Relaxed structures from a DFT study of the Ga vacancy at the threading edge (a-type) dislocation in GaN (P63mc)

They can include metastable forms and reference structures, such as a clean host or a free molecule. Learned potentials proposed many of the starting structures, and made any amorphous part.

The defect in the dipole's cell (Ga339N340, charge -3), relaxed in r2SCAN:
679
Lattice="27.1054 0 -0.0001 1.511 27.6512 -0.0001 0 0 10.3674" pbc="T T T"
Ga 26.241 1.741 0
Ga 4.119 4.722 -0.001
Ga 22.719 7.029 0
Ga 25.91 7.139 0
Ga 1.944 7.346 0
Ga 21.073 9.768 0.001
Ga 24.165 9.845 0.007
Ga 27.193 10.044 0.008
Ga 3.01 10.375 0.003
Ga 22.576 12.559 0.005
Ga 25.583 12.766 0.011
Ga 1.439 13.06 0.01
Ga 10.531 13.13 0
Ga 4.449 13.268 0.008
Ga 7.515 13.29 0.005
Ga 24.003 15.465 0.016
Ga 26.966 15.772 0.016
Ga 2.886 15.977 0.014
Ga 9.051 16.019 0.004
Ga 5.967 16.058 0.009
Ga 19.65 18.105 0.026
Ga 22.38 18.117 0.011
Ga 25.295 18.481 0.031
Ga 1.247 18.684 0.019
Ga 10.638 18.748 -0.001
Ga 4.366 18.796 0.011
Ga 7.508 18.816 0.005
Ga 26.446 21.326 0.022
Ga 2.628 21.482 0.011
Ga 5.885 21.552 0.004
Ga 24.51 23.891 0.011
Ga 27.925 24.086 0.006
Ga 4.186 24.232 0.002
Ga 22.709 26.491 0
Ga 26.124 26.649 0.004
Ga 2.432 26.828 0.001
Ga 18.927 21.088 0.062
Ga 23.088 21.107 0.055
N 17.975 9.811 1.942
N 21.078 9.771 1.945
N 24.173 9.851 1.95
N 14.906 9.961 1.944
N 11.878 10.153 1.944
N 3.033 10.38 1.933
N 8.941 10.424 1.928
N 5.986 10.653 1.908
N 19.524 12.542 1.928
N 22.578 12.562 1.939
N 16.506 12.711 1.933
N 13.511 12.924 1.939
N 1.431 13.073 1.949
N 10.533 13.141 1.939
N 4.434 13.297 1.94
N 7.524 13.318 1.936
N 21.045 15.23 1.902
N 18.059 15.435 1.911
N 23.997 15.49 1.948
N 15.093 15.693 1.929
N 12.093 15.884 1.938
N 9.058 16.033 1.944
N 5.965 16.07 1.948
N 19.658 18.126 1.892
N 22.393 18.167 1.936
N 16.733 18.449 1.904
N 13.711 18.619 1.932
N 10.635 18.753 1.944
N 18.794 21.147 1.923
N 15.588 21.27 1.943
N 12.354 21.432 1.947
N 19.52 1.534 1.962
N 16.19 1.593 1.96
N 22.855 1.572 1.964
N 12.819 1.746 1.959
N 26.241 1.713 1.964
N 2.553 1.898 1.966
N 9.426 1.918 1.963
N 5.994 2.077 1.971
N 17.88 4.281 1.957
N 21.163 4.264 1.959
N 24.47 4.332 1.961
N 14.585 4.375 1.957
N 0.724 4.489 1.964
N 11.245 4.538 1.96
N 4.162 4.704 1.971
N 7.823 4.726 1.97
N 19.523 7.008 1.953
N 22.733 7.027 1.955
N 16.321 7.076 1.952
N 25.955 7.142 1.958
N 13.12 7.22 1.953
N 2.089 7.362 1.957
N 9.893 7.419 1.953
N 5.21 7.798 1.957
N 6.779 7.81 1.956
N 27.208 10.059 1.951
N 25.575 12.784 1.951
N 26.958 15.79 1.957
N 2.875 15.993 1.952
N 25.304 18.497 1.963
N 1.248 18.69 1.959
N 4.366 18.796 1.955
N 7.508 18.816 1.951
N 23.054 21.058 2.014
N 26.444 21.306 1.974
N 2.627 21.464 1.964
N 5.884 21.537 1.959
N 9.123 21.525 1.953
N 21.022 23.667 1.976
N 24.505 23.844 1.977
N 17.526 23.892 1.959
N 14.156 24.044 1.952
N 27.924 24.052 1.968
N 4.184 24.203 1.964
N 10.818 24.195 1.956
N 7.506 24.253 1.96
N 19.348 26.473 1.965
N 22.709 26.462 1.97
N 15.943 26.638 1.959
N 26.121 26.612 1.968
N 2.429 26.794 1.965
N 12.562 26.803 1.958
N 5.826 26.952 1.965
N 9.183 26.954 1.963
Ga 18.133 17.3 2.536
Ga 17.213 20.268 2.53
Ga 17.847 0.674 2.588
Ga 21.19 0.667 2.59
Ga 14.472 0.821 2.587
Ga 24.575 0.804 2.592
Ga 0.88 0.984 2.593
Ga 11.089 0.993 2.588
Ga 4.305 1.159 2.588
Ga 7.682 1.162 2.586
Ga 16.214 3.436 2.588
Ga 19.518 3.377 2.59
Ga 22.829 3.416 2.591
Ga 12.881 3.584 2.588
Ga 26.181 3.552 2.592
Ga 2.479 3.739 2.595
Ga 9.501 3.762 2.592
Ga 5.995 3.957 2.595
Ga 17.905 6.12 2.59
Ga 21.134 6.102 2.592
Ga 14.683 6.216 2.589
Ga 24.374 6.169 2.593
Ga 0.528 6.322 2.593
Ga 11.449 6.376 2.588
Ga 3.816 6.522 2.594
Ga 8.176 6.547 2.592
Ga 19.517 8.844 2.593
Ga 16.398 8.915 2.591
Ga 22.65 8.862 2.597
Ga 25.759 8.974 2.601
Ga 13.324 9.061 2.592
Ga 1.698 9.184 2.602
Ga 10.293 9.248 2.596
Ga 4.609 9.552 2.596
Ga 7.378 9.57 2.593
Ga 17.974 11.644 2.587
Ga 21.055 11.599 2.592
Ga 24.134 11.68 2.601
Ga 14.949 11.808 2.587
Ga 27.146 11.901 2.601
Ga 11.95 12.005 2.59
Ga 3.003 12.2 2.601
Ga 8.975 12.245 2.595
Ga 5.986 12.409 2.599
Ga 19.501 14.363 2.573
Ga 22.575 14.375 2.598
Ga 16.514 14.557 2.575
Ga 25.562 14.621 2.603
Ga 13.539 14.778 2.583
Ga 1.423 14.906 2.605
Ga 10.537 14.976 2.591
Ga 4.439 15.103 2.603
Ga 7.507 15.125 2.599
Ga 20.993 17.02 2.55
Ga 23.938 17.317 2.608
Ga 15.182 17.552 2.57
Ga 26.889 17.63 2.612
Ga 12.142 17.727 2.584
Ga 2.835 17.819 2.604
Ga 5.945 17.895 2.599
Ga 9.061 17.861 2.593
Ga 24.872 20.296 2.597
Ga 13.937 20.453 2.568
Ga 28.141 20.514 2.597
Ga 4.279 20.627 2.595
Ga 7.505 20.649 2.591
Ga 10.72 20.587 2.583
Ga 19.19 22.866 2.572
Ga 22.809 22.909 2.606
Ga 15.804 23.098 2.566
Ga 26.27 23.136 2.601
Ga 2.539 23.299 2.595
Ga 12.456 23.268 2.579
Ga 5.858 23.376 2.591
Ga 9.152 23.364 2.586
Ga 21.019 25.55 2.588
Ga 17.605 25.71 2.584
Ga 24.445 25.698 2.591
Ga 14.219 25.88 2.582
Ga 27.867 25.891 2.593
Ga 4.159 26.049 2.591
Ga 10.845 26.04 2.585
Ga 7.506 26.101 2.588
Ga 21.634 19.791 2.693
N 20.382 19.887 4.385
N 16.216 3.456 4.549
N 12.891 3.601 4.549
N 17.91 6.128 4.544
N 21.127 6.112 4.545
N 14.708 6.219 4.542
N 24.348 6.178 4.546
N 0.447 6.32 4.544
N 11.534 6.367 4.539
N 3.561 6.49 4.525
N 8.438 6.513 4.522
N 19.515 8.84 4.537
N 16.401 8.907 4.535
N 22.644 8.858 4.54
N 13.342 9.047 4.535
N 25.743 8.965 4.542
N 1.662 9.167 4.538
N 10.334 9.228 4.533
N 4.538 9.541 4.509
N 7.453 9.559 4.507
N 17.967 11.628 4.526
N 21.057 11.587 4.531
N 24.143 11.666 4.539
N 14.942 11.788 4.529
N 27.158 11.879 4.542
N 11.945 11.984 4.534
N 3.002 12.194 4.533
N 8.98 12.239 4.528
N 5.989 12.374 4.52
N 19.504 14.339 4.506
N 22.593 14.356 4.528
N 16.504 14.532 4.515
N 25.592 14.588 4.541
N 13.526 14.752 4.528
N 1.439 14.89 4.544
N 10.528 14.962 4.533
N 4.45 15.084 4.538
N 7.501 15.106 4.534
N 21.064 16.994 4.477
N 18.109 17.248 4.474
N 24.006 17.267 4.531
N 15.172 17.521 4.517
N 12.136 17.71 4.532
N 2.847 17.805 4.548
N 9.055 17.849 4.539
N 5.946 17.885 4.544
N 17.186 20.246 4.506
N 13.936 20.448 4.532
N 10.718 20.586 4.541
N 7.504 20.651 4.547
N 15.803 23.123 4.54
N 12.453 23.284 4.544
N 9.15 23.377 4.548
N 14.216 25.908 4.548
N 17.845 0.701 4.555
N 21.193 0.699 4.557
N 14.473 0.847 4.551
N 24.578 0.843 4.555
N 0.88 1.018 4.557
N 11.09 1.02 4.552
N 4.309 1.194 4.56
N 7.679 1.194 4.558
N 19.517 3.398 4.551
N 22.826 3.44 4.552
N 26.172 3.577 4.553
N 2.464 3.758 4.559
N 9.518 3.776 4.557
N 5.996 4.022 4.571
N 26.911 17.61 4.554
N 21.937 19.836 4.64
N 24.926 20.3 4.555
N 28.16 20.516 4.556
N 4.284 20.629 4.552
N 19.228 22.949 4.553
N 22.847 22.958 4.579
N 26.281 23.162 4.568
N 2.544 23.32 4.558
N 5.859 23.391 4.553
N 21.03 25.585 4.565
N 17.609 25.737 4.554
N 24.457 25.747 4.558
N 27.872 25.927 4.558
N 4.163 26.078 4.557
N 7.506 26.122 4.553
N 10.84 26.065 4.551
Ga 4.884 7.711 5.09
Ga 7.111 7.728 5.089
Ga 19.679 18.145 5.067
Ga 16.772 18.43 5.15
Ga 18.93 21.086 5.083
Ga 15.632 21.274 5.148
Ga 16.187 1.609 5.178
Ga 19.518 1.551 5.18
Ga 22.856 1.597 5.182
Ga 26.242 1.742 5.182
Ga 12.822 1.762 5.178
Ga 2.552 1.923 5.181
Ga 9.43 1.937 5.178
Ga 5.996 2.112 5.177
Ga 17.879 4.29 5.179
Ga 21.16 4.275 5.181
Ga 24.463 4.346 5.181
Ga 14.591 4.383 5.176
Ga 0.707 4.498 5.178
Ga 11.265 4.54 5.174
Ga 4.119 4.723 5.183
Ga 7.869 4.743 5.181
Ga 19.52 7.01 5.181
Ga 22.719 7.029 5.183
Ga 16.332 7.075 5.179
Ga 25.911 7.139 5.183
Ga 13.166 7.212 5.176
Ga 1.945 7.346 5.183
Ga 10.043 7.401 5.179
Ga 17.972 9.807 5.181
Ga 21.073 9.768 5.185
Ga 24.165 9.844 5.191
Ga 14.912 9.951 5.18
Ga 27.194 10.042 5.191
Ga 11.897 10.137 5.182
Ga 3.011 10.374 5.187
Ga 8.97 10.418 5.182
Ga 5.99 10.575 5.174
Ga 19.519 12.543 5.178
Ga 22.579 12.557 5.191
Ga 16.502 12.705 5.173
Ga 25.587 12.761 5.193
Ga 13.508 12.906 5.177
Ga 1.44 13.059 5.193
Ga 10.531 13.13 5.183
Ga 4.45 13.268 5.191
Ga 7.516 13.29 5.188
Ga 21.036 15.251 5.18
Ga 18.068 15.443 5.155
Ga 24.019 15.455 5.196
Ga 15.096 15.677 5.167
Ga 26.972 15.77 5.198
Ga 12.093 15.871 5.179
Ga 2.889 15.976 5.197
Ga 9.053 16.019 5.187
Ga 5.968 16.058 5.192
Ga 22.436 18.064 5.22
Ga 25.315 18.482 5.21
Ga 13.73 18.61 5.171
Ga 1.258 18.685 5.201
Ga 10.64 18.748 5.182
Ga 4.371 18.796 5.194
Ga 7.511 18.816 5.188
Ga 23.238 21.147 5.202
Ga 26.479 21.326 5.191
Ga 12.37 21.44 5.171
Ga 2.638 21.483 5.189
Ga 9.13 21.536 5.18
Ga 5.889 21.552 5.186
Ga 21.022 23.701 5.193
Ga 17.551 23.882 5.174
Ga 24.523 23.911 5.197
Ga 14.168 24.062 5.171
Ga 27.931 24.091 5.19
Ga 4.189 24.233 5.185
Ga 10.822 24.216 5.177
Ga 7.509 24.276 5.182
Ga 19.344 26.491 5.179
Ga 22.711 26.492 5.183
Ga 15.95 26.652 5.178
Ga 26.127 26.654 5.185
Ga 2.434 26.83 5.184
Ga 12.564 26.826 5.177
Ga 5.832 26.983 5.181
Ga 9.181 26.981 5.178
N 19.593 18.118 7.006
N 18.618 21.15 7.041
N 19.519 1.533 7.145
N 16.191 1.59 7.144
N 22.855 1.574 7.148
N 12.82 1.744 7.143
N 26.245 1.719 7.147
N 2.555 1.901 7.149
N 9.426 1.919 7.146
N 17.88 4.281 7.141
N 21.163 4.265 7.142
N 24.47 4.334 7.145
N 14.586 4.375 7.141
N 0.725 4.492 7.147
N 11.246 4.538 7.144
N 19.523 7.009 7.136
N 22.733 7.029 7.139
N 16.321 7.077 7.136
N 25.954 7.143 7.142
N 13.121 7.219 7.137
N 2.09 7.362 7.14
N 9.894 7.419 7.136
N 5.211 7.798 7.141
N 6.78 7.81 7.14
N 17.976 9.815 7.126
N 21.077 9.775 7.129
N 24.171 9.855 7.134
N 14.907 9.961 7.127
N 27.21 10.054 7.134
N 11.878 10.152 7.128
N 3.034 10.378 7.116
N 8.942 10.423 7.111
N 5.987 10.653 7.091
N 19.527 12.554 7.112
N 22.574 12.574 7.124
N 16.506 12.71 7.115
N 25.582 12.772 7.133
N 13.511 12.922 7.123
N 1.434 13.068 7.132
N 10.533 13.14 7.123
N 4.436 13.295 7.123
N 7.526 13.317 7.12
N 21.039 15.284 7.097
N 18.056 15.433 7.089
N 24.024 15.465 7.128
N 15.09 15.688 7.111
N 26.969 15.782 7.14
N 12.092 15.883 7.122
N 2.882 15.99 7.136
N 9.059 16.032 7.127
N 5.968 16.069 7.132
N 22.496 18.103 7.117
N 16.709 18.444 7.091
N 13.698 18.62 7.114
N 1.276 18.692 7.143
N 4.377 18.797 7.139
N 7.511 18.817 7.134
N 10.631 18.754 7.127
N 23.473 21.18 7.133
N 15.517 21.293 7.106
N 26.562 21.33 7.148
N 12.333 21.438 7.126
N 2.665 21.473 7.145
N 5.894 21.541 7.141
N 9.12 21.527 7.135
N 17.522 23.879 7.14
N 14.147 24.053 7.134
N 4.192 24.21 7.147
N 10.815 24.199 7.139
N 7.508 24.256 7.143
N 19.351 26.463 7.149
N 15.945 26.633 7.143
N 2.435 26.802 7.148
N 12.56 26.806 7.142
N 5.828 26.955 7.149
N 9.183 26.957 7.146
N 5.995 2.079 7.154
N 4.162 4.704 7.155
N 7.824 4.726 7.154
N 25.353 18.498 7.15
N 21.038 23.642 7.165
N 24.548 23.895 7.162
N 27.945 24.069 7.151
N 22.712 26.463 7.153
N 26.133 26.629 7.151
Ga 19.92 19.931 7.643
Ga 21.02 17.091 7.746
Ga 18.086 17.266 7.727
Ga 22.146 19.943 7.654
Ga 17.023 20.271 7.744
Ga 17.848 0.669 7.771
Ga 21.189 0.669 7.774
Ga 14.473 0.819 7.771
Ga 24.58 0.815 7.777
Ga 0.883 0.99 7.777
Ga 11.088 0.995 7.772
Ga 4.307 1.161 7.772
Ga 7.682 1.164 7.77
Ga 16.215 3.435 7.772
Ga 19.518 3.377 7.774
Ga 22.828 3.417 7.775
Ga 12.882 3.583 7.771
Ga 26.182 3.556 7.776
Ga 2.48 3.741 7.779
Ga 9.501 3.763 7.775
Ga 5.995 3.958 7.778
Ga 17.906 6.12 7.774
Ga 21.133 6.103 7.776
Ga 14.684 6.216 7.772
Ga 24.373 6.17 7.777
Ga 0.528 6.324 7.777
Ga 11.45 6.376 7.772
Ga 3.817 6.522 7.778
Ga 8.177 6.547 7.776
Ga 19.517 8.845 7.776
Ga 16.4 8.917 7.775
Ga 22.649 8.863 7.781
Ga 25.757 8.975 7.785
Ga 13.325 9.061 7.776
Ga 1.699 9.182 7.786
Ga 10.293 9.248 7.78
Ga 4.61 9.551 7.78
Ga 7.379 9.569 7.777
Ga 17.978 11.649 7.77
Ga 21.055 11.604 7.776
Ga 24.13 11.685 7.785
Ga 14.949 11.806 7.771
Ga 27.151 11.894 7.786
Ga 11.95 12.003 7.774
Ga 3.006 12.197 7.785
Ga 8.975 12.243 7.778
Ga 5.988 12.408 7.783
Ga 19.509 14.376 7.761
Ga 22.571 14.394 7.778
Ga 16.51 14.551 7.759
Ga 25.579 14.602 7.79
Ga 13.536 14.774 7.767
Ga 1.433 14.9 7.789
Ga 10.537 14.975 7.775
Ga 4.444 15.1 7.787
Ga 7.509 15.123 7.783
Ga 24.009 17.279 7.805
Ga 15.156 17.541 7.756
Ga 26.925 17.621 7.794
Ga 12.133 17.724 7.769
Ga 2.852 17.815 7.789
Ga 5.951 17.893 7.783
Ga 9.06 17.859 7.777
Ga 25.059 20.316 7.814
Ga 13.891 20.455 7.757
Ga 28.203 20.519 7.788
Ga 4.298 20.628 7.781
Ga 7.507 20.65 7.775
Ga 10.709 20.588 7.768
Ga 19.168 22.892 7.758
Ga 22.891 22.925 7.791
Ga 15.781 23.109 7.756
Ga 26.299 23.151 7.778
Ga 2.551 23.306 7.778
Ga 12.449 23.272 7.763
Ga 5.862 23.379 7.775
Ga 9.151 23.366 7.77
Ga 21.028 25.541 7.771
Ga 17.605 25.706 7.77
Ga 24.461 25.725 7.781
Ga 14.215 25.885 7.768
Ga 27.875 25.902 7.778
Ga 10.844 26.043 7.769
Ga 4.162 26.053 7.775
Ga 7.507 26.103 7.772
N 17.844 0.701 9.738
N 21.193 0.698 9.741
N 14.473 0.845 9.735
N 24.577 0.84 9.741
N 0.879 1.017 9.741
N 11.09 1.019 9.736
N 4.309 1.193 9.743
N 7.679 1.194 9.742
N 19.517 3.398 9.735
N 22.826 3.44 9.736
N 16.216 3.456 9.733
N 12.891 3.6 9.733
N 26.172 3.576 9.737
N 2.463 3.758 9.743
N 9.518 3.776 9.74
N 17.91 6.128 9.727
N 21.127 6.112 9.729
N 14.708 6.219 9.725
N 24.348 6.178 9.73
N 0.446 6.319 9.728
N 11.534 6.367 9.723
N 3.56 6.49 9.709
N 8.438 6.513 9.706
N 19.515 8.84 9.721
N 16.401 8.907 9.719
N 22.644 8.859 9.724
N 13.341 9.047 9.719
N 25.742 8.966 9.725
N 1.661 9.168 9.723
N 10.334 9.228 9.717
N 4.538 9.541 9.693
N 7.453 9.559 9.691
N 17.966 11.627 9.709
N 21.056 11.587 9.715
N 24.141 11.668 9.722
N 14.941 11.787 9.713
N 27.155 11.882 9.727
N 11.945 11.983 9.718
N 3.001 12.195 9.717
N 8.98 12.239 9.712
N 5.987 12.374 9.704
N 19.497 14.337 9.689
N 22.589 14.358 9.706
N 16.5 14.529 9.698
N 25.582 14.596 9.729
N 13.524 14.75 9.712
N 1.435 14.891 9.729
N 10.527 14.962 9.717
N 4.447 15.085 9.722
N 7.5 15.106 9.718
N 21.031 17.003 9.655
N 18.102 17.244 9.655
N 23.97 17.283 9.733
N 15.163 17.517 9.7
N 26.898 17.611 9.738
N 12.132 17.71 9.716
N 2.841 17.806 9.734
N 9.053 17.849 9.723
N 5.943 17.885 9.728
N 20.238 19.835 9.661
N 21.791 19.846 9.69
N 17.169 20.246 9.699
N 13.931 20.449 9.72
N 28.144 20.517 9.75
N 4.278 20.63 9.739
N 10.716 20.586 9.727
N 7.502 20.651 9.732
N 19.228 22.931 9.721
N 15.8 23.12 9.724
N 26.276 23.158 9.748
N 2.541 23.318 9.742
N 12.451 23.283 9.728
N 5.858 23.39 9.737
N 9.149 23.377 9.732
N 21.029 25.587 9.745
N 17.61 25.732 9.736
N 24.454 25.739 9.75
N 14.216 25.908 9.733
N 27.87 25.924 9.743
N 4.163 26.077 9.741
N 7.505 26.122 9.737
N 10.84 26.065 9.735
N 5.996 4.022 9.755
N 24.876 20.304 9.778
N 22.834 22.939 9.763
Ga 4.883 7.711 10.275
Ga 7.11 7.728 10.272
Ga 18.063 15.44 10.347
Ga 16.763 18.426 10.34
Ga 19.517 1.55 10.364
Ga 16.187 1.609 10.362
Ga 22.855 1.596 10.366
Ga 12.822 1.761 10.362
Ga 2.551 1.923 10.365
Ga 9.43 1.937 10.362
Ga 5.995 2.112 10.361
Ga 17.879 4.289 10.363
Ga 21.16 4.275 10.365
Ga 24.463 4.345 10.364
Ga 14.591 4.383 10.36
Ga 0.707 4.497 10.362
Ga 11.264 4.54 10.357
Ga 7.868 4.743 10.365
Ga 19.52 7.01 10.365
Ga 16.332 7.075 10.362
Ga 13.166 7.212 10.36
Ga 10.043 7.401 10.363
Ga 17.972 9.807 10.365
Ga 14.912 9.95 10.364
Ga 11.897 10.136 10.366
Ga 8.97 10.418 10.365
Ga 5.989 10.575 10.358
Ga 19.517 12.542 10.362
Ga 16.501 12.704 10.359
Ga 13.507 12.906 10.362
Ga 21.031 15.255 10.351
Ga 15.093 15.676 10.353
Ga 12.091 15.871 10.364
Ga 13.727 18.61 10.358
Ga 15.63 21.274 10.362
Ga 12.368 21.44 10.36
Ga 9.128 21.536 10.366
Ga 21.01 23.705 10.365
Ga 17.555 23.873 10.366
Ga 14.167 24.061 10.358
Ga 10.821 24.216 10.361
Ga 7.508 24.275 10.366
Ga 19.342 26.491 10.362
Ga 15.95 26.649 10.363
Ga 12.563 26.826 10.362
Ga 5.831 26.982 10.365
Ga 9.18 26.981 10.362
